Relaxed structures: amorphous SiO2/HfO2 with an oxide layer of 50% Ac and 50% Nb

Each slab has the added oxide between SiO2 below and HfO2 above. Learned potentials melted, quenched and relaxed it. DFT then relaxed only its middle, for up to 12 steps.

A slab (Ac4Hf24Nb4O112Si24), relaxed in r2SCAN:
168
Lattice="10.5 0 0 0 10.5 0 0 0 30" pbc="T T F"
O 3.003 5.303 5.275
O 2.218 7.992 5.308
O 0.328 6.162 5.508
O 0.389 10.054 5.545
O 3.007 0.001 5.838
O 3.948 2.685 5.829
Si 1.937 6.441 5.813
O 8.006 0.011 5.966
O 9.13 8.247 6.034
Si 4.059 4.326 6.121
O 5.602 4.932 6.055
Si 1.809 9.397 6.07
O 8.254 5.712 6.273
Si 9.46 9.825 6.329
Si 9.542 6.713 6.386
Si 3.913 1.186 6.547
O 5.473 0.71 6.703
Si 6.841 5.403 7.052
Si 6.946 0.243 7.209
O 2.064 6.485 7.438
O 3.537 4.511 7.601
O 1.465 8.93 7.633
O 9.767 10.467 7.819
O 6.519 6.773 7.876
O 10.076 6.903 7.912
O 3.166 1.264 7.993
O 7.048 4.171 8.108
O 6.835 9.361 8.079
O 7.665 1.368 8.161
Si 1.074 7.456 8.273
Si 9.141 1.09 8.835
O 1.167 4.419 8.938
Si 6.793 7.977 8.934
O 5.386 2.273 9.002
Si 2.788 4.347 9.039
O 10.055 2.446 9.071
Si 3.942 1.655 9.366
Si 6.476 3.384 9.425
Si 10.367 3.898 9.746
O 9.153 5 9.715
O 8.159 7.539 9.706
O 1.097 7.471 9.848
O 3.104 2.963 9.887
O 3.273 5.643 9.862
O 5.729 8.425 10.052
O 4.163 0.285 10.218
O 8.862 0.535 10.346
O 5.701 4.54 10.266
O 7.481 2.702 10.52
Si 8.656 6.288 10.606
O 3.389 8.234 10.71
Si 4.608 9.32 10.841
Si 3.395 6.655 11.073
O 0.229 3.83 11.343
Si 7.989 1.413 11.426
Si 0.797 7.39 11.425
O 7.432 5.935 11.595
O 9.88 6.649 11.614
Si 5.977 5.24 11.694
O 4.736 6.311 11.937
O 2.067 6.532 12.051
O 0.78 8.836 12.057
O 6.912 0.545 12.204
O 4.908 9.456 12.394
O 8.964 2.074 12.581
O 6.019 4.233 12.913
Nb 10.025 3.502 13.084
O 1.392 0.511 13.205
Si 0.706 9.56 13.508
O 3.525 3.147 13.814
O 9.643 9.743 13.842
Nb 5.955 0.1 13.908
O 0.87 2.914 14.032
O 3.951 0.294 14.182
Nb 2.588 1.562 14.245
O 5.981 2.02 14.315
O 9.162 4.658 14.339
Ac 3.851 7.963 14.282
O 6.254 8.866 14.473
Nb 5.125 3.933 14.617
O 1.508 8.722 14.637
O 4.749 5.699 14.922
O 7.802 0.511 15.139
Si 9.092 10.044 15.351
O 6.913 4.097 15.633
Si 8.513 4.302 15.829
O 2.163 1.62 16.009
O 8.853 8.662 16.133
O 5.497 0.275 16.169
O 10.287 0.311 16.169
O 8.964 2.825 16.304
Hf 6.678 1.853 16.355
O 4.786 3.081 16.411
Ac 6.839 7.338 16.52
O 4.463 8.257 16.54
O 8.699 5.422 16.956
Hf 0.19 2.018 17.204
O 1.333 3.857 17.274
Ac 0.84 8.433 17.302
Hf 3.136 2.731 17.626
Hf 4.674 9.783 17.83
O 2.659 9.688 18.217
O 6.865 1.385 18.253
O 6.609 9.07 18.365
O 4.163 1.255 18.455
O 1.637 1.618 18.541
O 2.387 6.763 18.51
O 9.485 1.456 18.66
O 6.761 6.326 18.769
O 10.109 6.722 18.902
O 9.789 9.376 18.91
Hf 1.547 5.043 19.066
O 3.265 3.971 19.178
Hf 8.554 5.324 19.174
Hf 8.075 10.388 19.177
O 10.331 4.073 19.553
O 4.535 8.745 19.797
Hf 2.478 0.359 19.964
O 7.911 3.636 19.984
Ac 5.625 2.744 20.176
Hf 6.273 7.639 20.261
Hf 9.648 2.392 20.449
Hf 2.93 7.518 20.353
Hf 9.885 8.018 20.448
O 1.43 8.929 20.439
O 7.96 8.873 20.582
O 8.078 1.064 20.831
O 1.332 6.151 20.838
O 8.26 6.394 20.843
O 4.241 0.9 20.912
O 0.86 1.172 20.889
O 4.636 6.41 20.859
O 2.789 2.292 22.528
O 6.286 2.292 22.524
O 9.787 2.294 22.525
O 2.79 7.539 22.511
O 6.293 7.543 22.51
O 9.796 7.54 22.509
O 2.793 5.01 22.711
O 6.291 5.013 22.703
O 9.791 5.012 22.709
O 2.791 10.264 22.715
O 6.29 10.266 22.719
O 9.792 10.266 22.713
Hf 1.041 0.88 23.007
Hf 4.54 0.881 23.011
Hf 8.042 0.881 23.008
Hf 1.043 6.127 22.991
Hf 4.542 6.129 22.99
Hf 8.042 6.13 22.989
Hf 2.792 3.545 24.109
Hf 6.29 3.548 24.104
Hf 9.789 3.546 24.107
Hf 2.791 8.788 24.099
Hf 6.292 8.79 24.1
Hf 9.793 8.789 24.096
O 1.037 2.247 24.481
O 4.542 2.25 24.485
O 8.039 2.252 24.48
O 1.041 4.689 24.525
O 4.543 4.694 24.525
O 8.038 4.696 24.523
O 1.041 7.491 24.467
O 4.545 7.496 24.462
O 8.044 7.497 24.462
O 1.041 9.933 24.528
O 4.538 9.937 24.534
O 8.044 9.938 24.529

A slab (Ac4Hf24Nb4O112Si24), relaxed in r2SCAN:
168
Lattice="10.5 0 0 0 10.5 0 0 0 30" pbc="T T F"
O 2.867 2.865 5.424
O 5.545 3.432 5.39
O 0.218 3.483 5.386
O 0.972 0.906 5.522
O 7.656 1.917 5.459
O 0.403 8.743 5.579
O 8.999 10.304 5.579
O 10.279 6.094 5.696
O 8.203 4.44 5.795
Si 1.363 2.436 5.912
Si 7.058 3.302 6.007
Si 9.795 4.607 6.146
O 2.228 7.192 6.109
Si 0.024 10.211 6.1
Si 7.805 0.562 6.324
Si 4.264 2.882 6.27
Si 0.621 7.326 6.319
O 6.435 10.212 6.32
O 4.045 9.175 6.569
O 4.459 1.349 6.798
Si 3.308 7.849 7.117
Si 5.028 10.358 7.102
O 4.31 6.599 7.407
O 1.403 2.57 7.534
O 4.238 3.925 7.527
O 6.815 3.069 7.578
O 0.079 10.281 7.738
O 10.083 4.404 7.758
O 8.265 0.832 7.869
O 2.075 5.135 7.939
O 0.199 7.421 7.904
Si 3.682 5.298 8.161
Si 1.043 3.939 8.334
O 2.537 8.238 8.506
O 5.268 10.115 8.681
Si 9.358 0.05 8.79
Si 1.069 8.128 9.085
Si 6.721 3.246 9.216
O 9.043 9.094 9.424
O 7.504 4.636 9.549
O 2.62 0.711 9.554
O 3.974 5.579 9.707
O 10.322 0.935 9.821
O 1.149 3.264 9.767
O 5.236 3.394 9.878
Si 4.064 10.407 9.929
O 7.252 1.935 9.998
Si 1.301 1.615 10.142
O 7.438 7.195 10.39
O 1.14 8.308 10.64
O 3.71 8.995 10.649
Si 8.068 8.672 10.729
O 7.099 9.957 10.733
Si 4.588 4.561 10.823
Si 7.382 5.625 10.841
O 4.931 0.821 10.947
Si 6.577 0.953 11.13
O 5.899 5.296 11.527
O 1.631 1.916 11.67
O 3.343 4.043 11.685
Si 2.52 8.655 11.789
O 8.607 5.313 11.86
O 8.905 8.559 12.075
O 9.165 2.673 12.342
Si 1.961 3.377 12.342
O 0.657 4.391 12.309
O 6.711 1.42 12.637
Si 9.575 4.2 12.683
O 2.728 7.315 12.672
O 2.447 9.931 12.699
O 6.666 8.972 13.425
Si 8.268 9.112 13.543
O 8.823 0.119 13.665
Ac 4.666 0.118 13.805
O 2.354 2.93 13.791
Nb 8.451 1.944 14.026
O 9.046 4.327 14.199
Ac 7.366 6.337 14.468
Nb 2.846 7.144 14.699
O 8.848 8.189 14.713
O 2.159 5.378 14.902
O 4.926 5.54 14.942
O 4.279 8.465 14.913
O 7.052 2.322 15.23
O 1.501 8.14 15.242
O 9.664 1.759 15.365
O 4.084 2.294 15.639
Nb 2.57 3.563 15.625
O 5.571 10.495 16.066
O 7.193 4.978 16.408
Ac 0.463 10.183 16.364
O 1.234 2.8 16.507
O 6.309 7.243 16.563
Hf 5.762 1.882 16.744
Nb 5.35 5.442 16.745
Hf 5.093 8.727 16.872
O 3.723 7.062 16.978
O 3.354 4.561 17.07
Ac 9.128 3.556 17.215
O 2.62 10.308 17.249
O 5.494 3.657 17.636
O 7.282 1.674 18.212
O 10.123 5.289 18.346
O 9.927 1.439 18.435
O 9.771 9.238 18.386
O 6.723 9.348 18.352
O 4.678 1.645 18.649
O 4.943 5.626 18.827
O 4.247 8.85 18.802
Hf 8.282 0.066 18.917
Hf 3.644 3.628 18.873
Hf 3.316 6.914 19.013
Hf 3.187 0.256 19.093
O 2.23 2.203 19.311
O 1.496 7.502 19.461
O 2.402 5.094 19.591
Hf 0.413 5.48 20.041
O 1.56 10.361 20.138
Hf 0.439 1.734 20.154
Hf 6.091 2.016 20.22
O 7.179 3.716 20.176
Hf 0.177 8.806 20.155
Hf 5.85 8.887 20.22
O 6.998 7.223 20.277
Hf 6.202 5.46 20.388
O 7.034 0.194 20.501
O 4.627 3.567 20.648
O 10.201 3.581 20.59
O 4.478 0.084 20.72
O 9.594 0.122 20.674
O 9.793 7.081 20.742
O 4.413 7.184 20.734
O 0.442 1.865 22.346
O 5.691 1.864 22.344
O 0.444 5.366 22.347
O 5.694 5.366 22.346
O 0.443 8.865 22.345
O 5.693 8.864 22.346
O 3.164 1.863 22.54
O 8.415 1.863 22.54
O 3.164 5.361 22.541
O 8.415 5.362 22.541
O 3.165 8.86 22.541
O 8.415 8.862 22.541
Hf 4.278 0.112 22.828
Hf 9.528 0.112 22.828
Hf 4.278 3.611 22.829
Hf 9.53 3.611 22.829
Hf 4.279 7.112 22.831
Hf 9.529 7.113 22.83
Hf 1.693 1.861 23.929
Hf 6.942 1.86 23.929
Hf 1.693 5.36 23.932
Hf 6.943 5.36 23.931
Hf 1.693 8.859 23.931
Hf 6.943 8.86 23.93
O 0.397 0.114 24.303
O 5.646 0.116 24.302
O 0.396 3.614 24.303
O 5.647 3.614 24.301
O 0.396 7.116 24.305
O 5.646 7.115 24.305
O 2.838 0.11 24.352
O 8.088 0.11 24.352
O 2.839 3.611 24.355
O 8.089 3.61 24.354
O 2.837 7.108 24.354
O 8.087 7.11 24.353

A slab (Ac4Hf24Nb4O112Si24), relaxed in r2SCAN:
168
Lattice="10.5 0 0 0 10.5 0 0 0 30" pbc="T T F"
O 1.528 5.65 5.346
O 10.086 7.745 5.445
O 2.357 2.89 5.547
O 7.409 8.107 5.533
O 4.692 8.739 5.487
O 2.846 0.21 5.594
O 0.362 1.265 5.621
O 3.949 4.829 5.971
Si 0.961 7.053 6.027
O 2.122 8.178 5.965
O 8.904 10.155 6.015
Si 1.901 1.433 6.109
Si 2.369 4.428 6.101
O 8.444 2.309 6.246
Si 8.849 8.543 6.166
Si 3.306 9.261 6.193
O 6.804 4.389 6.259
Si 5.981 8.136 6.297
Si 9.491 1.085 6.466
Si 5.364 5.053 6.74
O 5.612 6.641 6.78
Si 8.04 3.655 7.07
O 9.398 4.539 7.322
O 0.579 6.617 7.544
O 1.598 4.3 7.556
O 6.166 9.104 7.605
O 1.927 1.31 7.742
O 8.875 8.168 7.74
O 3.611 9.394 7.793
O 9.86 1.13 8.054
Si 0.256 5.11 8.06
O 5.057 4.369 8.171
O 7.438 3.297 8.547
Si 4.966 9.235 8.683
Si 0.757 1.27 8.858
Si 6.19 4.066 9.299
Si 8.941 7.78 9.28
O 0.825 5.042 9.595
O 5 0.059 9.652
O 9.322 6.228 9.669
O 4.563 8.009 9.741
O 1.183 0.042 9.787
O 0.573 2.478 9.872
O 6.476 5.474 10.04
O 7.483 7.912 9.971
O 9.997 8.696 10.017
O 5.661 3.042 10.4
Si 0.851 3.831 10.628
O 2.079 8.333 10.737
Si 0.791 9.301 10.72
Si 7.04 6.685 10.955
Si 3.643 8.102 11.119
Si 4.52 0.346 11.188
Si 9.685 5.833 11.303
O 2.275 3.836 11.408
O 3.258 1.375 11.45
O 10.085 4.235 11.57
Si 5.826 2.634 11.945
O 8.199 6.052 11.905
O 4.131 9.458 11.896
O 5.757 1.016 11.983
O 6.12 7.423 12.027
O 0.264 6.687 12.073
O 0.29 9.845 12.165
O 3.742 6.965 12.27
Si 3.029 2.706 12.376
O 7.242 3.039 12.585
O 4.537 3.278 12.71
O 9.352 1.396 13.158
Si 9.983 10.396 13.421
Ac 1.925 5.73 13.496
Si 8.073 2.258 13.732
O 2.141 2.761 13.693
Nb 5.38 7.377 13.768
O 8.711 9.456 13.913
O 1.875 8.067 14.388
O 7.079 1.2 14.525
O 6.74 6.478 14.492
O 5.84 9.032 14.54
O 0.51 0.06 14.656
O 8.574 3.286 14.846
O 4.117 6.316 14.921
O 0.419 4.97 15.188
Nb 7.467 9.924 15.272
Ac 0.552 2.568 15.549
Nb 1.471 9.115 15.728
O 4.688 2.442 15.896
Ac 8.774 5.729 15.854
O 2.691 0.219 16.079
O 8.806 0.367 16.343
O 10.32 8.49 16.489
O 6.504 4.779 16.611
Hf 4.958 5.876 16.695
O 7.623 8.72 16.811
O 5.716 0.167 16.921
Ac 7.129 2.431 16.941
Nb 3.991 1.239 16.959
O 2.45 8.309 17.195
O 9.394 3.582 17.302
O 2.309 2.632 17.372
O 5.398 7.576 17.438
Hf 9.323 9.407 18.01
Hf 6.178 9.122 18.38
O 4.021 5.25 18.462
O 7.813 0.291 18.645
O 8.167 5.75 18.63
O 0.659 10.494 18.594
O 4.501 2.221 18.747
O 4.071 10.029 18.825
Hf 2.677 3.739 18.932
O 0.878 4.781 18.967
Hf 2.15 9.009 18.974
Hf 9.254 4.108 19.146
O 0.34 7.932 19.26
O 8.043 8.392 19.281
O 7.542 2.984 19.406
O 5.749 7.779 20.037
O 2.728 7.52 20.155
Hf 4.157 0.956 20.263
Hf 7.944 1.277 20.332
O 2.421 2.295 20.292
O 9.861 2.486 20.255
Hf 0.945 6.33 20.283
Hf 4.393 6.311 20.279
Hf 7.615 6.686 20.251
Hf 0.725 1.082 20.353
O 6.06 0.339 20.726
O 2.675 5.088 20.802
O 6.089 5.319 20.804
O 9.534 5.548 20.799
O 2.435 10.309 20.787
O 9.546 10.482 20.845
O 0.806 1.185 22.445
O 4.307 1.184 22.447
O 7.809 1.187 22.446
O 0.809 6.433 22.444
O 4.308 6.434 22.442
O 7.807 6.436 22.444
O 0.811 3.908 22.641
O 4.309 3.907 22.642
O 7.809 3.909 22.64
O 0.814 9.159 22.642
O 4.31 9.157 22.642
O 7.809 9.159 22.641
Hf 2.56 5.022 22.929
Hf 6.059 5.023 22.928
Hf 9.56 5.022 22.927
Hf 2.562 10.273 22.932
Hf 6.06 10.273 22.931
Hf 9.561 10.272 22.929
Hf 0.81 2.436 24.03
Hf 4.31 2.437 24.031
Hf 7.81 2.437 24.029
Hf 0.811 7.686 24.029
Hf 4.309 7.685 24.029
Hf 7.809 7.687 24.029
O 2.558 1.144 24.401
O 6.059 1.144 24.401
O 9.56 1.14 24.402
O 2.562 6.394 24.398
O 6.058 6.393 24.399
O 9.558 6.391 24.399
O 2.56 3.585 24.459
O 6.06 3.584 24.456
O 9.56 3.582 24.452
O 2.56 8.834 24.46
O 6.059 8.834 24.457
O 9.56 8.831 24.452

A slab (Ac4Hf24Nb4O112Si24), relaxed in r2SCAN:
168
Lattice="10.5 0 0 0 10.5 0 0 0 30" pbc="T T F"
O 2.196 9.582 5.268
O 3.457 1.497 5.407
O 4.907 9.695 5.427
O 2.229 6.995 5.553
O 3.56 4.339 5.65
O 10.252 8.343 5.784
Si 3.481 10.419 5.838
Si 1.383 8.343 5.987
O 7.583 8.795 6.038
Si 3.714 2.834 6.337
Si 2.72 5.62 6.317
O 10.402 2.577 6.548
Si 6.082 9.27 6.503
O 9.355 0.16 6.623
O 1.267 4.969 6.638
Si 9.071 9.065 6.694
O 5.261 2.635 6.857
O 6.335 0.138 7.318
Si 0.986 3.529 7.312
Si 9.438 1.567 7.404
O 2.467 2.821 7.434
O 5.471 8.047 7.367
O 3.37 10.364 7.479
O 7.912 2.169 7.557
O 3.667 6.087 7.563
O 1.453 8.596 7.593
Si 6.341 1.71 7.674
O 9.073 8.654 8.283
Si 4.519 7.212 8.376
Si 2.511 9.425 8.497
O 0.241 3.894 8.685
O 10.253 1.353 8.798
O 9.43 6.233 9.024
O 3.45 8.221 9.087
O 6.092 1.763 9.326
O 5.244 6.393 9.532
Si 8.925 7.67 9.519
O 1.743 10.234 9.615
Si 9.879 4.825 9.666
O 7.373 7.767 9.878
Si 0.776 0.968 9.992
O 8.503 4.016 10.062
O 1.725 2.227 10.31
Si 6.214 6.994 10.661
Si 6.576 1.555 10.861
O 9.703 8.048 10.874
O 8.119 1.128 11.092
O 0.142 5.206 11.053
O 0.023 0.51 11.343
Si 7.654 4.272 11.421
O 6.843 5.668 11.351
O 5.494 8.151 11.524
O 5.761 0.4 11.648
O 6.527 3.062 11.629
Si 2.084 2.857 11.763
O 2.962 4.184 11.769
Si 9.175 0.611 12.205
Si 5.203 9.526 12.371
O 0.619 3.103 12.498
Si 10.421 4.551 12.535
Si 9.606 8.199 12.477
O 8.767 4.348 12.622
O 3.643 9.83 12.61
O 2.944 1.85 12.678
O 8.816 9.606 12.791
O 0.613 8.226 13.004
O 3.732 6.513 13.252
O 8.697 7.071 13.261
O 9.118 1.471 13.594
Ac 4.424 3.946 13.575
O 0.629 5.436 13.715
O 6.268 5.751 13.83
O 5.855 9.162 13.824
O 1.017 0.627 13.939
Hf 1.938 7.099 13.898
Nb 2.902 0.391 14.107
Si 7.729 6.276 14.329
Hf 5.006 7.281 14.697
O 3.279 8.538 14.738
Si 10.298 1.316 14.781
O 3.95 1.622 14.884
O 8.43 5.109 15.22
O 7.146 7.378 15.397
O 0.301 2.634 15.57
O 3.981 5.749 15.625
Ac 7.634 9.756 15.597
O 1.377 7.239 15.838
O 9.75 0.289 15.904
O 2.282 10.411 16.054
O 5.589 3.736 16.434
Ac 0.287 5.036 16.39
O 5.847 0.607 16.457
Hf 2.74 8.555 16.704
O 4.879 8.321 16.764
O 7.893 2.644 17.025
Hf 7.371 4.73 16.978
O 2.266 3.924 17.142
Hf 3.992 4.783 17.405
Nb 5.988 2.012 17.532
Ac 1.476 1.562 17.605
O 5.848 6.004 17.604
O 8.828 5.923 17.744
O 3.124 6.845 18.006
O 7.349 8.541 18.171
O 4.249 2.67 18.341
Nb 5.724 7.708 18.436
O 2.837 9.714 18.484
O 10.293 3.384 18.623
O 10.437 8.369 18.781
O 7.136 3.931 18.88
O 6.855 1.221 18.973
Hf 8.623 2.193 19.042
Hf 8.808 7.319 19.249
O 9.86 0.655 19.261
O 3.923 4.985 19.589
O 1.134 5.816 19.721
Hf 2.849 6.677 19.908
O 6.728 6.669 19.889
O 4.544 8.229 19.956
O 4.339 0.979 20.304
Hf 3.87 3.04 20.315
Hf 0.095 9.593 20.329
Nb 3.308 9.993 20.305
Hf 0.153 4.292 20.418
O 9.058 5.674 20.49
O 1.732 0.402 20.567
Hf 7.198 4.844 20.601
O 8.821 3.136 20.873
O 1.9 3.223 20.877
O 1.956 8.332 20.895
O 9.008 8.497 20.934
O 5.628 3.409 21.037
O 0.177 4.43 22.593
O 3.676 4.429 22.594
O 7.178 4.431 22.593
O 0.176 9.678 22.575
O 3.673 9.677 22.574
O 7.175 9.678 22.576
O 0.178 1.907 22.784
O 3.681 1.904 22.783
O 7.18 1.907 22.785
O 0.177 7.152 22.776
O 3.678 7.152 22.777
O 7.177 7.152 22.776
Hf 1.93 3.021 23.079
Hf 5.429 3.021 23.08
Hf 8.928 3.023 23.079
Hf 1.928 8.27 23.059
Hf 5.428 8.269 23.059
Hf 8.928 8.268 23.059
Hf 0.179 0.432 24.162
Hf 3.679 0.431 24.162
Hf 7.179 0.432 24.163
Hf 0.177 5.688 24.172
Hf 3.677 5.689 24.173
Hf 7.177 5.689 24.173
O 1.926 4.397 24.548
O 5.427 4.397 24.547
O 8.926 4.397 24.548
O 1.929 9.644 24.527
O 5.426 9.643 24.526
O 8.931 9.642 24.527
O 1.929 1.582 24.599
O 5.431 1.581 24.601
O 8.929 1.581 24.601
O 1.927 6.838 24.592
O 5.427 6.839 24.594
O 8.927 6.838 24.594

A slab (Ac4Hf24Nb4O112Si24), relaxed in r2SCAN:
168
Lattice="10.5 0 0 0 10.5 0 0 0 30" pbc="T T F"
O 2.8 1.732 5.275
O 3.78 4.45 5.368
O 2.109 9.531 5.507
O 5.702 6.305 5.623
O 2.849 6.98 5.7
Si 4.111 5.93 6.019
Si 3.501 2.99 6.057
O 8.087 7.658 6.093
Si 2.239 0.499 6.205
Si 1.842 8.138 6.349
O 0.204 7.961 6.405
O 4.866 2.257 6.547
O 8.111 5.045 6.496
Si 7.133 6.383 6.495
O 0.777 1.049 6.632
O 9.102 10.183 6.611
O 8.94 2.442 6.92
Si 9.228 8.556 6.863
Si 9.775 1.052 7.22
O 2.535 3.349 7.322
O 3.264 0.193 7.487
Si 8.142 3.76 7.521
O 4.159 5.885 7.643
O 6.579 3.515 7.799
O 2.259 8.384 7.918
Si 5.511 2.351 8.021
O 6.653 6.576 8.037
O 4.837 8.443 8.051
Si 3.508 9.333 8.381
Si 5.133 6.892 8.486
O 8.918 8.432 8.453
O 6.283 1.079 8.667
O 9.939 0.973 8.839
Si 2.794 3.078 8.891
O 8.663 4.085 9.032
O 4.367 2.756 9.09
O 1.744 2.064 9.523
O 2.669 4.53 9.634
Si 8.337 8.083 9.931
O 4.725 6.486 9.982
O 7.142 9.248 10.043
O 3.384 9.65 9.982
Si 6.697 0.324 10.09
Si 0.415 1.306 10.093
O 7.913 6.503 10.191
Si 8.673 5.037 10.385
Si 3.34 5.751 10.495
O 2.166 6.865 10.627
O 7.77 1.263 10.809
O 0.882 10.452 10.791
O 9.546 8.338 10.934
O 10.091 5.29 11.029
O 5.388 0.444 11.053
O 10.105 2.284 11.115
Hf 0.97 8.49 11.07
O 7.86 3.884 11.309
Si 3.939 10.329 11.397
Si 8.57 2.402 11.652
O 3.683 5.091 11.934
O 3.068 1.045 12.032
O 4.002 9.144 12.503
Ac 1.209 5.347 12.714
Ac 5.505 3.65 12.791
O 1.107 8.101 12.88
O 8.341 2.23 13.221
O 1.071 2.973 13.521
O 6.837 5.282 13.617
Nb 2.337 1.641 13.757
Si 4.225 9.156 14.141
O 3.721 2.844 14.176
O 0.904 0.5 14.398
O 8.759 8.03 14.467
O 5.753 8.948 14.538
O 3.646 0.094 14.664
O 0.415 6.201 14.749
O 3.319 7.929 14.801
Si 7.271 5.111 15.134
Ac 9.699 2.104 15.22
Ac 0.472 8.642 15.166
O 8.854 4.686 15.406
O 6.467 3.703 15.578
Hf 7.322 8.288 15.584
O 3.291 5.419 15.688
Si 10.191 5.485 15.983
O 6.942 6.372 16.035
O 2.158 2.055 16.096
Si 3.347 7.012 16.168
O 8.406 10.13 16.189
O 0.649 4.186 16.31
O 5.388 0.948 16.648
Nb 2.644 3.929 16.699
Nb 3.367 0.684 16.773
O 2.426 9.723 16.851
O 1.95 7.17 16.968
O 8.093 2.172 17.127
Nb 6.2 2.554 17.099
O 4.618 7.348 17.086
O 4.348 3.341 17.227
O 9.932 6.574 17.16
O 7.858 8.313 17.78
Si 8.259 9.904 17.783
O 2.235 4.5 18.411
O 3.273 1.1 18.584
O 9.593 10.447 18.569
O 7.113 0.204 18.67
Hf 1.18 6.513 18.748
O 6.603 3.032 18.933
O 6.806 5.863 18.923
Hf 5.05 6.934 18.992
O 10.262 2.571 19.109
Hf 8.471 1.93 19.232
O 10.018 5.356 19.217
Hf 8.614 6.908 19.267
O 3.145 6.567 19.394
O 0.154 8.022 19.536
O 5.43 8.573 19.815
O 4.404 3.177 20.386
O 8.304 8.591 20.412
Hf 3.178 1.532 20.48
Hf 6.715 4.463 20.492
Hf 3.144 4.709 20.5
Hf 10.164 9.768 20.464
Hf 6.616 9.899 20.533
Hf 10.437 3.944 20.566
O 1.824 3.087 20.741
O 8.41 3.305 20.734
O 1.345 0.38 20.913
O 8.487 0.592 20.928
O 1.32 5.634 20.926
O 5.02 5.706 20.885
O 4.977 0.588 20.997
O 8.197 5.869 20.996
O 3.158 4.531 22.62
O 6.658 4.53 22.622
O 10.157 4.532 22.623
O 3.158 9.78 22.62
O 6.657 9.78 22.621
O 10.157 9.781 22.619
O 3.158 1.807 22.816
O 6.659 1.808 22.818
O 10.158 1.808 22.817
O 3.158 7.058 22.818
O 6.659 7.057 22.817
O 10.159 7.059 22.814
Hf 1.407 0.695 23.102
Hf 4.908 0.695 23.105
Hf 8.407 0.696 23.105
Hf 1.407 5.945 23.105
Hf 4.908 5.945 23.105
Hf 8.409 5.945 23.105
Hf 3.158 3.281 24.203
Hf 6.658 3.282 24.205
Hf 10.158 3.281 24.205
Hf 3.159 8.531 24.205
Hf 6.66 8.53 24.204
Hf 10.158 8.53 24.203
O 1.407 2.134 24.628
O 4.908 2.135 24.629
O 8.409 2.136 24.63
O 1.411 4.575 24.577
O 4.904 4.576 24.578
O 8.405 4.577 24.579
O 1.407 7.385 24.63
O 4.909 7.385 24.63
O 8.411 7.384 24.63
O 1.406 9.825 24.576
O 4.907 9.825 24.578
O 8.407 9.825 24.578
